Relaxed surfaces of Zn5O4S (P63/mmc)

Miller indices refer to the conventional cell with roughly a = 3.1 Å, c = 25.8 Å. A slab's termination, or an adsorbate's site, needn't be the most stable one. Unless it was free, the lattice is the bulk crystal's, which may come from another functional.

A (0001) slab (16 O, 4 S and 20 Zn atoms), relaxed in r2SCAN with the first 26 atoms held:
40
Lattice="3.1405 0 0 0 5.4395 0 0 0 39.5407" pbc="T T F"
O 0 1.813 12.171
O 1.57 4.533 12.171
Zn 0 0 13.37
Zn 1.57 2.72 13.37
O 1.57 0.907 14.569
O 0 3.626 14.569
Zn 0 1.813 15.751
Zn 1.57 4.533 15.751
O 0 0 16.963
O 1.57 2.72 16.963
Zn 1.57 0.907 18.163
Zn 0 3.626 18.163
S 0 1.813 19.77
S 1.57 4.533 19.77
Zn 1.57 0.907 21.378
Zn 0 3.626 21.378
O 0 0 22.578
O 1.57 2.72 22.578
Zn 0 1.813 23.79
Zn 1.57 4.533 23.79
O 1.57 0.907 24.971
O 0 3.626 24.971
Zn 0 0 26.17
Zn 1.57 2.72 26.17
O 0 1.813 27.37
O 1.57 4.533 27.37
S 1.57 0.734 7.052
Zn 0 1.689 8.47
Zn 1.57 4.628 8.643
O 1.57 2.909 9.579
O 0 0.064 9.903
Zn 1.57 0.872 11.031
Zn 0 3.621 10.953
Zn 0 3.592 28.51
Zn 1.57 0.902 28.588
O 1.57 2.784 29.638
O 0 0.189 29.962
Zn 0 1.908 30.898
Zn 1.57 4.409 31.071
S 0 3.453 32.489

A (0001) slab (8 O, 2 S and 10 Zn atoms), relaxed in r2SCAN with the first 12 atoms held:
20
Lattice="3.1405 0 0 -1.5703 2.7198 0 0 0 37.933" pbc="T T F"
O 0 1.813 12.171
Zn 0 0 13.37
O 1.57 0.907 14.569
Zn 0 1.813 15.751
O 0 0 16.963
Zn 1.57 0.907 18.163
S 0 1.813 19.77
Zn 1.57 0.907 21.378
O 0 0 22.578
Zn 0 1.813 23.79
O 1.57 0.907 24.971
Zn 0 0 26.17
S 1.57 0.907 6.931
Zn 0 1.813 8.52
O 0 0 9.799
Zn 1.57 0.907 10.947
O 0 1.813 27.36
Zn 1.57 0.907 28.552
O 0 0 29.748
Zn 0 1.813 30.971
